Relaxed surfaces of BaPaReN4 (P4/nmm)

Miller indices refer to the conventional cell with roughly a = 4.0 Å, c = 13.1 Å. A slab's termination, or an adsorbate's site, needn't be the most stable one. Unless it was free, the lattice is the bulk crystal's, which may come from another functional.

A (001) slab with N8Pa2Re2 beyond the crystal's formula (6 Ba, 32 N, 8 Pa and 8 Re atoms), relaxed in r2SCAN+rVV10:
54
Lattice="5.5602 0 0 0 5.5602 0 0 0 39.0987" pbc="T T F"
Ba 1.39 0 7.812
N 4.17 0 8.014
N 1.39 2.78 8.014
Re 4.17 0 9.719
Re 1.39 2.78 9.719
N 0.018 1.372 10.241
N 2.762 1.372 10.241
N 0.018 4.188 10.241
N 2.762 4.188 10.241
Pa 4.17 2.78 11.74
Pa 1.39 0 11.785
N 2.783 1.393 13.012
N 5.557 1.393 13.012
N 2.783 4.167 13.012
N 5.557 4.167 13.012
Pa 4.17 0 14.241
Pa 1.39 2.78 14.241
N 0 1.39 15.851
N 2.78 1.39 15.851
N 0 4.17 15.851
N 2.78 4.17 15.851
Re 1.39 0 16.248
Re 4.17 2.78 16.247
N 1.39 0 18.087
Ba 4.17 0 18.129
Ba 1.39 2.78 18.128
N 4.17 2.78 18.085
Ba 1.39 0 20.97
N 4.17 0 21.014
N 1.39 2.78 21.012
Ba 4.17 2.78 20.97
Re 4.17 0 22.852
Re 1.39 2.78 22.85
N 0 1.39 23.248
N 2.78 1.39 23.248
N 0 4.17 23.248
N 2.78 4.17 23.248
Pa 1.39 0 24.857
Pa 4.17 2.78 24.857
N 2.783 1.387 26.087
N 5.557 1.387 26.087
N 2.783 4.173 26.087
N 5.557 4.173 26.087
Pa 1.39 2.78 27.314
Pa 4.17 0 27.359
N 0.018 1.408 28.858
N 2.762 1.408 28.858
N 0.018 4.152 28.858
N 2.762 4.152 28.858
Re 1.39 0 29.379
Re 4.17 2.78 29.379
N 1.39 0 31.085
N 4.17 2.78 31.085
Ba 1.39 2.78 31.287

A (001) slab (2 Ba, 8 N, 2 Pa and 2 Re atoms), relaxed in r2SCAN+rVV10:
14
Lattice="3.9316 0 0 0 3.9316 0 0 0 26.0294" pbc="T T F"
Ba 0.983 0.983 7.843
N 2.949 2.949 7.973
Re 2.949 2.949 9.796
N 2.949 0.983 10.171
N 0.983 2.949 10.171
Pa 0.983 0.983 11.79
N 2.949 0.983 13.015
N 0.983 2.949 13.015
Pa 2.949 2.949 14.239
N 2.949 0.983 15.859
N 0.983 2.949 15.859
Re 0.983 0.983 16.233
N 0.983 0.983 18.057
Ba 2.949 2.949 18.186

A (001) slab with BaN2PaRe beyond the crystal's formula (8 Ba, 30 N, 8 Pa and 8 Re atoms), relaxed in r2SCAN+rVV10:
54
Lattice="3.9316 0 0 0 7.8633 0 0 0 39.0987" pbc="T T F"
Ba 0.983 2.959 7.975
N 2.949 4.913 7.962
Ba 0.983 6.866 7.975
Re 2.949 4.913 9.827
N 2.949 2.943 10.022
N 2.949 6.883 10.022
N 0.983 0.981 10.056
Re 2.949 0.981 10.06
N 0.983 4.913 10.222
Pa 0.983 2.929 11.807
Pa 0.983 6.897 11.806
N 0.983 0.981 13.041
N 2.949 2.95 13.012
N 0.983 4.913 13.03
N 2.949 6.876 13.012
Pa 2.949 4.913 14.238
Pa 2.949 0.981 14.251
N 2.949 2.943 15.848
N 2.949 6.883 15.849
N 0.983 0.982 15.863
N 0.983 4.913 15.872
Re 0.983 2.951 16.248
Re 0.983 6.876 16.247
Ba 2.949 0.982 18.126
N 0.983 2.947 18.085
Ba 2.949 4.914 18.128
N 0.983 6.88 18.084
N 2.949 0.985 21.014
Ba 0.983 2.95 20.973
N 2.949 4.915 21.014
Ba 0.983 6.881 20.97
Re 2.949 0.981 22.851
Re 2.949 4.919 22.852
N 2.949 2.95 23.236
N 2.949 6.882 23.227
N 0.983 0.989 23.251
N 0.983 4.912 23.25
Pa 0.983 2.95 24.848
Pa 0.983 6.882 24.861
N 0.983 0.982 26.087
N 2.949 2.95 26.057
N 0.983 4.919 26.087
N 2.949 6.882 26.068
Pa 2.949 1.003 27.292
Pa 2.949 4.897 27.292
N 2.949 6.882 28.876
Re 0.983 2.95 29.039
N 2.949 2.95 29.043
N 0.983 0.988 29.077
N 0.983 4.912 29.077
Re 0.983 6.882 29.271
Ba 2.949 0.973 31.123
Ba 2.949 4.929 31.124
N 0.983 6.882 31.137
